Relaxed structures from a DFT study of these cases:
- N on Si's site with added H near the interface of Al2O3 on Si(001)
- N on Si's site near the interface of Al2O3 on Si(001)

They can include metastable forms and reference structures, such as a clean host or a free molecule. Learned potentials proposed many of the starting structures, and made any amorphous part.

A periodic cell (Al54H4NO93Si103, charge -1), relaxed in r2SCAN:
255
Lattice="10.8885 0 0 0 10.8885 0 0.0498 0.3116 31.9149" pbc="T T T"
O 1.47 4.227 0.027
O 4.057 7.075 0.099
Si 8.382 2.563 0.548
Si 0.254 5.277 0.524
Si 5.129 5.901 0.526
Si 6.026 10.41 0.492
Si 7.762 8.743 0.631
Si 10.718 0.422 0.674
Si 2.583 3.171 0.685
Si 3.062 8.234 0.71
Si 6.896 1.311 1.849
Si 1.41 6.937 1.811
Si 6.834 6.95 1.832
Si 1.458 1.529 1.949
Si 9.589 4.142 1.876
Si 9.527 9.67 1.873
Si 4.133 4.316 1.974
Si 4.336 9.655 1.998
Si 2.872 0.138 3.234
Si 5.546 2.821 3.158
Si 8.236 5.571 3.165
Si 0.068 8.294 3.179
Si 8.251 0.106 3.348
Si 0.04 2.833 3.322
Si 2.744 5.635 3.314
Si 5.576 8.246 3.37
Si 4.191 1.515 4.605
Si 1.421 4.219 4.648
Si 6.894 4.195 4.553
Si 9.595 6.933 4.569
Si 1.457 9.652 4.559
Si 9.613 1.468 4.689
Si 4.149 6.932 4.679
Si 6.927 9.61 4.708
Si 0.125 0.103 5.988
Si 5.543 0.137 5.985
Si 2.81 2.851 5.983
Si 8.235 2.857 5.979
Si 5.536 5.54 5.968
Si 0.059 5.584 5.978
Si 2.8 8.319 5.987
Si 8.287 8.252 6.033
Si 4.178 4.199 7.341
Si 9.604 4.199 7.343
Si 1.445 6.941 7.334
Si 4.184 9.662 7.344
Si 1.479 1.468 7.372
Si 6.892 1.499 7.369
Si 6.901 6.882 7.374
Si 9.647 9.649 7.357
Si 2.868 0.121 8.739
Si 8.274 0.13 8.713
Si 0.069 2.824 8.709
Si 5.524 2.86 8.73
Si 8.256 5.51 8.742
Si 2.822 5.57 8.685
Si 0.11 8.296 8.705
Si 5.549 8.299 8.709
Si 1.456 4.195 10.031
Si 9.618 6.933 10.025
Si 4.233 1.483 10.126
Si 9.614 1.468 10.131
Si 6.897 4.15 10.145
Si 4.198 6.914 10.061
Si 1.475 9.651 10.061
Si 6.932 9.651 10.089
Si 2.785 2.822 11.412
Si 0.094 5.584 11.357
Si 2.82 8.266 11.401
Si 8.336 8.306 11.417
Si 0.078 10.934 11.441
Si 5.671 0.181 11.517
Si 5.589 5.603 11.462
Si 8.197 2.747 11.574
Si 4.189 4.183 12.705
Si 9.547 4.3 12.693
Si 4.202 9.689 12.665
Si 1.383 1.484 12.781
Si 1.428 6.917 12.754
Si 6.96 7.014 12.83
Si 9.515 9.734 12.837
Si 6.937 1.415 13.215
Si 10.726 2.841 14.024
Si 2.837 5.521 14.006
Si 10.902 8.296 14.044
Si 5.643 8.543 14.082
Si 2.846 10.984 14.05
Si 8.294 5.608 14.22
Si 5.434 2.916 14.259
N 7.703 0.663 14.694
Si 4.179 7.064 15.213
Si 1.341 4.171 15.306
Si 1.398 9.665 15.334
Si 9.173 1.519 15.398
Si 6.953 10.082 15.523
Si 4.004 1.505 15.571
Si 6.825 4.309 15.592
Si 9.648 7.026 15.614
Si 0.226 0.539 16.307
Si 1.972 2.244 16.492
Si 5.772 6.142 16.61
Si 2.66 8.16 16.582
Si 0.5 5.827 16.707
Si 8.103 8.39 16.854
Si 7.921 2.769 17.046
O 6.853 7.323 17.032
Si 5.55 0.5 17.078
O 1.623 6.975 17.128
O 6.871 1.496 17.571
H 10.859 0.276 17.758
O 3.557 8.743 17.786
H 5.12 5.684 17.852
O 2.059 2.32 18.16
O 0.388 5.064 18.167
O 8.568 8.922 18.309
O 8.335 3.353 18.483
O 5.154 0.379 18.734
Al 1.552 0.859 19.25
Al 0.984 3.629 19.196
O 1.433 10.04 19.248
Al 6.967 0.911 19.399
Al 3.709 8.26 19.426
O 8.734 0.649 19.614
O 2.438 4.64 19.572
O 5.421 7.623 19.575
O 0.3 2.058 19.7
Al 1.115 6.054 19.698
O 5.341 4.697 19.819
O 7.866 5.621 19.824
Al 8.629 9.683 19.898
Al 6.197 6.141 20.02
O 2.215 7.472 19.977
Al 7.636 3.779 20.123
O 10.65 7.224 20.054
O 6.556 2.326 20.313
Al 0.818 8.788 20.324
O 6.883 10.179 20.312
Al 4.387 0.201 20.393
O 2.843 1.054 20.477
O 0.211 4.698 20.537
Al 9.791 1.611 20.637
Al 3.837 4.416 20.559
Al 9.084 6.634 20.663
O 4.25 9.391 20.686
O 10.138 9.645 20.801
Al 6.008 8.718 20.94
O 8.051 8.114 21.048
O 9.049 3.151 21.177
O 4.086 3.034 21.627
O 6.077 6.615 21.77
O 5.196 0.735 21.895
Al 2.758 1.908 22.028
Al 5.816 2.509 22.042
O 3.364 5.499 21.988
O 10.569 0.939 22.056
O 6.898 4.065 22.051
Al 10.396 4.436 22.116
O 1.354 9.214 22.091
O 9.044 5.703 22.204
O 1.474 3.122 22.36
Al 10.62 10.038 22.506
Al 4.621 6.462 22.729
O 6.193 9.135 22.715
O 7.338 1.67 22.892
Al 8.183 8.446 22.855
Al 6.641 10.931 22.877
Al 8.289 3.125 22.973
Al 2.137 4.645 22.963
O 0.683 5.605 23.034
Al 7.195 5.584 23.078
O 3.96 7.96 23.25
O 9.971 8.304 23.164
O 8.325 10.215 23.246
O 2.142 0.902 23.318
Al 2.405 8.766 23.385
Al 0.393 1.823 23.507
O 10.036 3.184 23.454
Al 10.878 6.991 23.929
O 7.631 7.157 23.939
O 5.273 2.733 23.957
O 5.454 5.578 23.975
O 10.736 10.806 24.244
O 7.919 4.359 24.304
Al 4.965 9.174 24.256
O 2.966 4.123 24.41
O 5.71 10.826 24.477
O 1.445 7.836 24.555
Al 4.728 4.206 24.689
O 3.178 9.756 24.702
Al 9.116 10.477 24.827
Al 2.12 0.44 25.069
Al 5.058 1.421 25.074
O 1.017 2.059 25.291
O 10.238 6.152 25.344
Al 8.856 5.058 25.582
Al 7.385 7.679 25.629
O 5.697 8.295 25.637
O 3.427 1.569 25.684
O 8.542 9.042 25.7
Al 2.302 3.155 25.842
O 8.544 0.608 26.176
Al 1.989 8.437 26.176
O 7.713 6.102 26.436
O 1.424 10.216 26.427
O 4.48 4.339 26.471
O 1.84 4.91 26.538
O 5.862 2.009 26.552
O 3.459 7.436 26.747
O 9.857 4.218 26.803
Al 0.272 5.739 26.898
Al 3.382 5.701 27.052
Al 7.345 1.37 27.17
O 0.788 7.516 27.163
Al 5.178 8.111 27.41
Al 8.219 9.748 27.361
O 2.73 2.889 27.726
Al 4.72 2.862 27.669
O 7.237 8.287 27.681
Al 0.405 10.854 27.74
Al 9.667 2.973 27.99
O 9.928 9.719 27.954
O 7.954 2.645 28.173
Al 7.609 6.587 28.164
O 7.045 10.886 28.21
O 10.61 1.512 28.329
O 5.643 6.537 28.251
O 4.676 9.424 28.378
O 9.43 6.885 28.529
Al 10.639 8.127 28.47
O 0.509 5.223 28.667
O 4.428 1.351 28.772
O 3.311 5.274 28.836
Al 2.698 1.538 28.942
O 5.598 3.772 28.945
Al 1.899 4.19 28.868
O 1.802 10.932 28.92
Al 5.451 10.749 29.122
O 7.957 5.219 29.286
Al 4.997 5.395 29.409
Al 7.279 3.632 29.533
Al 9.812 5.405 29.617
O 9.905 3.509 29.676
O 1.639 2.687 29.883
O 0.58 8.574 29.863
Al 10.846 2.066 30.181
Al 1.419 9.928 30.367
O 5.719 10.908 30.837
O 0.412 0.416 31.019
O 5.539 5.54 31.02
O 7.549 3.149 31.152
O 10.312 6 31.163
H 8.224 8.681 31.156
H 3.44 2.865 31.508
O 2.639 9.589 31.488
O 9.801 1.968 31.871

A periodic cell (Al54H4NO93Si103, charge -1), relaxed in r2SCAN:
255
Lattice="10.8885 0 0 0 10.8885 0 0.0498 0.3116 31.9149" pbc="T T T"
O 1.493 4.275 0.03
O 4.082 7.124 0.106
Si 0.271 5.316 0.523
Si 5.146 5.943 0.529
Si 6.044 10.453 0.499
Si 8.402 2.599 0.553
Si 7.785 8.796 0.645
Si 10.737 0.46 0.688
Si 2.607 3.221 0.687
Si 3.081 8.28 0.71
Si 1.424 6.987 1.806
Si 6.854 6.998 1.835
Si 6.913 1.359 1.853
Si 9.609 4.187 1.879
Si 9.54 9.728 1.898
Si 1.482 1.579 1.951
Si 4.152 4.367 1.985
Si 4.353 9.704 2.001
Si 2.898 0.194 3.238
Si 5.574 2.874 3.159
Si 8.262 5.626 3.167
Si 0.092 8.351 3.181
Si 0.068 2.889 3.326
Si 2.763 5.696 3.315
Si 8.266 0.176 3.367
Si 5.599 8.302 3.375
Si 4.22 1.573 4.606
Si 6.92 4.251 4.553
Si 9.618 6.995 4.569
Si 1.479 9.712 4.559
Si 9.638 1.54 4.703
Si 1.444 4.284 4.651
Si 4.168 6.994 4.684
Si 6.942 9.676 4.716
Si 0.151 0.167 5.988
Si 5.561 0.2 6.003
Si 2.847 2.92 5.973
Si 8.272 2.943 5.997
Si 5.562 5.597 5.962
Si 0.091 5.662 5.981
Si 8.315 8.325 6.027
Si 2.814 8.382 5.993
Si 4.208 4.264 7.345
Si 6.921 6.957 7.35
Si 1.509 1.546 7.351
Si 6.932 1.564 7.363
Si 9.638 4.31 7.363
Si 1.471 7.01 7.36
Si 4.183 9.725 7.359
Si 9.688 9.703 7.361
Si 2.864 0.201 8.745
Si 8.318 0.188 8.7
Si 0.136 2.928 8.685
Si 5.577 2.935 8.717
Si 2.854 5.635 8.701
Si 5.544 8.328 8.693
Si 0.143 8.371 8.748
Si 8.298 5.664 8.754
Si 6.931 9.688 10.02
Si 4.254 1.562 10.084
Si 9.676 1.573 10.061
Si 1.493 4.283 10.067
Si 6.939 4.291 10.094
Si 4.205 6.969 10.104
Si 9.66 7.049 10.125
Si 1.497 9.731 10.116
Si 5.662 0.196 11.405
Si 2.866 2.907 11.411
Si 8.299 2.918 11.429
Si 0.118 5.637 11.434
Si 0.142 0.237 11.461
Si 5.626 5.656 11.489
Si 2.847 8.343 11.458
Si 8.284 8.429 11.483
Si 4.304 9.715 12.716
Si 7.173 1.38 12.828
Si 1.524 1.586 12.82
Si 4.303 4.176 12.761
Si 9.675 4.239 12.79
Si 1.404 7.035 12.813
Si 9.459 10.013 12.838
Si 7.002 7.024 12.896
N 8.447 0.409 13.62
Si 2.917 5.604 14.026
Si 2.907 10.997 14.053
Si 5.633 2.724 14.186
Si 0.051 2.832 14.211
Si 8.353 5.567 14.229
Si 5.687 8.524 14.187
Si 10.811 8.453 14.176
Si 1.512 4.275 15.341
Si 4.216 7.095 15.296
Si 8.629 0.542 15.428
Si 1.392 9.813 15.393
Si 6.894 4.184 15.529
Si 4.12 1.449 15.573
Si 9.594 7.005 15.68
Si 0.129 0.839 15.997
Si 6.858 9.749 15.95
Si 2.121 2.31 16.456
Si 5.684 5.862 16.629
Si 2.647 8.241 16.622
Si 0.533 5.866 16.706
Si 7.842 2.523 16.967
O 1.583 7.074 17.138
Si 7.939 8.022 17.116
Si 5.458 0.345 17.2
O 6.86 6.782 17.382
H 10.717 0.834 17.479
O 6.716 1.422 17.662
H 4.847 5.266 17.691
O 3.539 8.796 17.845
O 2.055 2.274 18.135
O 0.409 5.079 18.154
O 8.342 3.178 18.373
O 8.517 8.609 18.503
O 5.06 0.29 18.845
Al 1.524 0.834 19.218
Al 0.952 3.604 19.174
O 1.297 10.03 19.186
Al 6.908 0.828 19.469
Al 3.711 8.206 19.453
O 8.69 0.549 19.623
O 2.403 4.597 19.601
O 5.409 7.581 19.577
O 0.276 2.03 19.68
Al 1.095 6.022 19.717
O 5.312 4.684 19.79
O 7.888 5.519 19.84
Al 7.692 3.679 20.035
Al 6.22 6.094 19.987
O 2.196 7.447 19.967
Al 8.588 9.582 19.968
O 10.645 7.188 20.097
O 6.552 2.296 20.322
Al 0.784 8.767 20.312
O 6.852 10.094 20.375
O 2.772 0.976 20.507
O 0.147 4.665 20.509
Al 4.311 11 20.477
Al 9.779 1.529 20.618
Al 3.827 4.384 20.553
Al 9.087 6.561 20.687
O 4.21 9.297 20.769
O 10.109 9.596 20.84
Al 5.982 8.619 21.006
O 8.048 8.035 21.116
O 9.034 3.073 21.154
O 4.058 2.987 21.61
O 6.061 6.598 21.753
O 5.179 0.695 21.915
O 10.576 0.899 22.047
Al 2.699 1.897 22.017
Al 5.801 2.482 22.046
O 3.366 5.464 21.99
O 6.876 4.029 22.083
Al 10.415 4.371 22.121
O 1.354 9.193 22.087
O 9.046 5.635 22.233
O 1.434 3.128 22.346
Al 10.619 10.005 22.519
Al 4.619 6.426 22.732
O 6.172 9.091 22.766
O 7.321 1.63 22.901
Al 8.194 8.403 22.893
Al 6.625 10.89 22.892
Al 8.266 3.092 22.964
Al 2.138 4.624 22.969
O 0.683 5.58 23.029
Al 7.197 5.537 23.093
O 9.978 8.282 23.202
O 2.116 0.906 23.333
O 3.949 7.907 23.289
O 8.311 10.178 23.256
Al 2.404 8.733 23.382
Al 0.357 1.769 23.531
O 10.012 3.131 23.451
Al 10.883 6.958 23.936
O 5.253 2.706 23.959
O 5.455 5.551 23.979
O 7.631 7.112 23.962
O 7.913 4.317 24.33
Al 4.957 9.143 24.275
O 10.712 10.805 24.251
O 2.958 4.098 24.418
O 5.704 10.8 24.503
O 1.445 7.812 24.561
Al 4.725 4.182 24.695
O 3.17 9.744 24.691
Al 9.094 10.46 24.833
Al 2.125 0.426 25.077
Al 5.053 1.4 25.082
O 1.004 2.038 25.315
O 10.239 6.127 25.35
Al 8.85 5.04 25.591
Al 7.378 7.656 25.643
O 3.422 1.552 25.698
O 5.692 8.273 25.66
O 8.531 9.024 25.711
Al 2.292 3.137 25.85
O 8.537 0.591 26.186
Al 1.98 8.421 26.18
O 1.422 10.202 26.428
O 4.483 4.333 26.477
O 1.841 4.9 26.549
O 7.717 6.089 26.457
O 5.858 2.004 26.558
O 9.859 4.211 26.816
O 3.452 7.432 26.763
Al 0.27 5.729 26.904
Al 3.386 5.695 27.057
Al 7.34 1.363 27.175
O 0.779 7.507 27.169
Al 5.176 8.106 27.431
Al 8.215 9.741 27.369
O 2.729 2.884 27.731
Al 4.721 2.861 27.676
O 7.234 8.284 27.703
Al 0.402 10.854 27.736
Al 9.664 2.967 27.998
O 9.928 9.717 27.96
O 7.951 2.638 28.181
Al 7.61 6.585 28.18
O 7.042 10.883 28.219
O 10.609 1.51 28.34
O 5.642 6.531 28.261
O 4.676 9.418 28.403
O 9.428 6.89 28.549
Al 10.64 8.127 28.481
O 0.51 5.224 28.676
O 4.428 1.35 28.78
O 3.313 5.27 28.843
Al 2.699 1.538 28.946
Al 1.9 4.19 28.866
O 1.797 10.938 28.92
O 5.598 3.77 28.959
Al 5.452 10.751 29.132
O 7.959 5.217 29.297
Al 4.996 5.394 29.42
Al 7.281 3.631 29.538
Al 9.814 5.407 29.622
O 9.906 3.511 29.681
O 1.646 2.692 29.894
O 0.584 8.58 29.872
Al 10.853 2.072 30.183
Al 1.419 9.94 30.37
O 5.734 10.937 30.845
O 0.416 0.429 31.033
O 5.541 5.564 31.029
O 7.56 3.168 31.162
O 10.317 6.016 31.164
H 8.263 8.741 31.174
H 3.466 2.923 31.509
O 2.654 9.628 31.484
O 9.822 2.003 31.884

A periodic cell (Al54H4NO93Si103, net moment 1 μB), relaxed in r2SCAN:
255
Lattice="10.8885 0 0 0 10.8885 0 0.0498 0.3116 31.9149" pbc="T T T"
O 1.429 4.222 0.058
O 4.01 7.077 0.121
Si 0.22 5.281 0.537
Si 5.088 5.907 0.538
Si 5.989 10.413 0.498
Si 8.355 2.569 0.553
Si 10.682 0.434 0.683
Si 2.545 3.171 0.713
Si 3.021 8.24 0.731
Si 7.719 8.745 0.651
Si 6.853 1.321 1.848
Si 1.363 6.946 1.825
Si 9.545 4.154 1.886
Si 6.784 6.958 1.852
Si 9.475 9.687 1.891
Si 1.412 1.534 1.974
Si 4.09 4.325 1.994
Si 4.295 9.665 2.01
Si 2.823 0.138 3.247
Si 5.499 2.819 3.164
Si 8.184 5.574 3.176
Si 0.011 8.301 3.187
Si 10.875 2.842 3.336
Si 2.691 5.642 3.328
Si 8.185 0.118 3.368
Si 5.521 8.253 3.386
Si 4.138 1.518 4.615
Si 6.839 4.197 4.559
Si 9.536 6.942 4.578
Si 1.395 9.659 4.565
Si 9.549 1.487 4.701
Si 1.365 4.23 4.665
Si 4.088 6.944 4.692
Si 6.854 9.618 4.733
Si 0.056 0.112 5.986
Si 5.457 0.134 6.018
Si 2.756 2.854 5.988
Si 8.176 2.874 6.001
Si 5.474 5.539 5.965
Si 10.887 5.599 5.992
Si 2.723 8.321 5.997
Si 8.221 8.254 6.042
Si 4.121 4.206 7.346
Si 1.404 1.48 7.363
Si 6.831 1.497 7.368
Si 9.543 4.231 7.369
Si 6.826 6.878 7.373
Si 1.376 6.953 7.36
Si 4.067 9.663 7.382
Si 9.583 9.652 7.354
Si 8.215 0.127 8.707
Si 0.028 2.851 8.707
Si 5.466 2.855 8.719
Si 2.76 5.573 8.691
Si 0.028 8.314 8.728
Si 5.45 8.272 8.697
Si 2.716 0.12 8.778
Si 8.185 5.54 8.774
Si 6.829 9.64 10.033
Si 4.123 1.494 10.077
Si 9.565 1.492 10.097
Si 6.843 4.135 10.14
Si 1.4 4.22 10.056
Si 4.112 6.905 10.089
Si 9.547 6.977 10.073
Si 1.311 9.662 10.164
Si 5.534 0.152 11.403
Si 2.743 2.831 11.415
Si 0.026 5.608 11.378
Si 2.722 8.273 11.424
Si 8.17 8.32 11.445
Si 8.186 2.739 11.543
Si 5.521 5.554 11.453
Si 10.802 0.134 11.573
Si 4.207 4.102 12.738
Si 9.532 4.279 12.716
Si 4.148 9.667 12.659
Si 1.381 1.51 12.826
Si 6.875 6.939 12.833
Si 1.323 6.96 12.793
Si 6.995 1.177 12.991
Si 9.207 9.808 12.969
N 7.888 10.73 13.886
Si 2.85 5.538 13.997
Si 10.892 3 14.062
Si 5.537 8.436 14.059
Si 2.844 10.984 14.066
Si 5.576 2.755 14.22
Si 8.28 5.591 14.22
Si 10.769 8.372 14.165
Si 4.131 7.028 15.241
Si 7.009 9.857 15.307
Si 1.499 4.224 15.372
Si 1.391 9.701 15.373
Si 4.103 1.455 15.57
Si 9.606 1.876 15.638
Si 6.839 4.262 15.563
Si 9.632 6.944 15.68
Si 0.457 0.647 16.441
Si 2.183 2.306 16.572
Si 5.727 6.064 16.609
Si 2.649 8.169 16.613
Si 0.54 5.812 16.759
Si 8.073 8.287 16.862
Si 5.702 0.48 16.998
Si 7.985 2.837 17.062
O 6.817 7.228 17.06
O 1.579 7.032 17.181
O 7.01 1.472 17.481
H 5.064 5.576 17.832
O 3.596 8.742 17.777
H 0.164 0.348 17.869
O 2.214 2.38 18.233
O 0.436 5.045 18.203
O 8.508 8.936 18.277
O 8.304 3.4 18.515
O 5.291 0.346 18.65
Al 1.085 3.644 19.244
Al 1.639 0.868 19.275
O 1.517 10.044 19.27
Al 7.054 0.923 19.369
Al 3.755 8.285 19.433
O 8.81 0.656 19.577
O 2.526 4.694 19.572
O 5.463 7.633 19.574
O 0.378 2.07 19.697
Al 1.183 6.068 19.736
O 5.438 4.698 19.827
O 7.92 5.651 19.836
Al 8.668 9.687 19.887
Al 6.257 6.169 20.036
O 2.27 7.494 19.994
O 10.701 7.225 20.061
Al 7.621 3.806 20.159
O 6.583 2.304 20.305
Al 0.874 8.799 20.34
O 6.938 10.214 20.327
Al 4.504 0.226 20.365
O 2.95 1.061 20.468
Al 9.85 1.632 20.623
Al 3.917 4.435 20.568
O 0.314 4.697 20.577
Al 9.13 6.657 20.679
O 4.322 9.424 20.665
O 10.181 9.646 20.781
Al 6.062 8.737 20.942
O 8.086 8.134 21.043
O 9.084 3.161 21.161
O 4.154 3.048 21.626
O 6.119 6.625 21.78
O 5.236 0.742 21.914
O 10.615 0.942 22.041
Al 2.857 1.889 22.042
O 6.943 4.067 22.044
O 3.417 5.505 21.994
Al 5.865 2.507 22.06
Al 10.436 4.461 22.129
O 1.387 9.219 22.097
O 9.09 5.715 22.208
O 1.561 3.099 22.366
Al 10.648 10.042 22.504
Al 4.661 6.478 22.744
O 6.244 9.142 22.718
O 7.385 1.678 22.895
Al 8.214 8.455 22.864
Al 6.689 10.937 22.888
Al 8.346 3.125 22.967
Al 2.185 4.641 22.961
O 0.731 5.605 23.05
Al 7.232 5.588 23.089
O 10.005 8.301 23.149
O 3.996 7.983 23.239
O 8.375 10.225 23.245
O 2.201 0.878 23.312
O 10.094 3.19 23.433
Al 2.436 8.781 23.398
Al 0.46 1.831 23.482
Al 10.915 6.997 23.935
O 7.669 7.16 23.944
O 5.312 2.738 23.963
O 5.497 5.58 23.979
O 10.78 10.804 24.238
O 7.969 4.359 24.294
Al 4.996 9.184 24.265
O 3.005 4.139 24.42
O 5.749 10.832 24.481
O 1.475 7.847 24.562
Al 4.766 4.212 24.699
O 3.213 9.754 24.726
Al 9.161 10.484 24.833
Al 2.152 0.444 25.073
Al 5.09 1.425 25.08
O 1.057 2.063 25.27
O 10.265 6.163 25.349
Al 8.885 5.066 25.585
Al 7.416 7.684 25.634
O 5.726 8.295 25.633
O 3.459 1.575 25.683
O 8.575 9.047 25.696
Al 2.333 3.16 25.84
O 8.573 0.61 26.181
Al 2.02 8.448 26.184
O 7.731 6.1 26.434
O 1.451 10.229 26.436
O 4.508 4.343 26.478
O 5.888 2.013 26.559
O 1.861 4.908 26.552
O 3.487 7.437 26.745
O 9.882 4.224 26.805
Al 0.294 5.75 26.907
Al 3.406 5.704 27.053
Al 7.369 1.371 27.174
O 0.818 7.525 27.173
Al 5.2 8.112 27.407
Al 8.242 9.754 27.358
O 2.748 2.886 27.723
Al 4.74 2.864 27.674
O 7.261 8.29 27.669
Al 0.423 10.862 27.743
Al 9.684 2.981 27.991
O 9.95 9.725 27.956
O 7.973 2.651 28.173
Al 7.626 6.589 28.162
O 7.066 10.888 28.215
O 10.629 1.523 28.33
O 5.667 6.544 28.259
O 4.694 9.427 28.369
O 9.449 6.888 28.522
Al 10.657 8.132 28.474
O 0.523 5.229 28.676
O 4.443 1.353 28.774
Al 1.916 4.194 28.849
O 3.328 5.278 28.835
Al 2.713 1.542 28.946
O 1.808 10.94 28.94
O 5.613 3.778 28.952
Al 5.464 10.751 29.117
O 7.969 5.226 29.291
Al 5.011 5.401 29.413
Al 7.295 3.637 29.53
Al 9.822 5.412 29.616
O 9.911 3.514 29.683
O 1.654 2.698 29.883
O 0.573 8.578 29.883
Al 10.86 2.078 30.179
Al 1.404 9.94 30.38
O 5.7 10.902 30.841
O 0.393 0.43 31.034
O 5.516 5.552 31.038
O 7.531 3.157 31.155
O 10.292 6.008 31.172
H 8.191 8.676 31.183
O 2.608 9.608 31.52
H 3.408 2.853 31.55
O 9.777 1.982 31.887
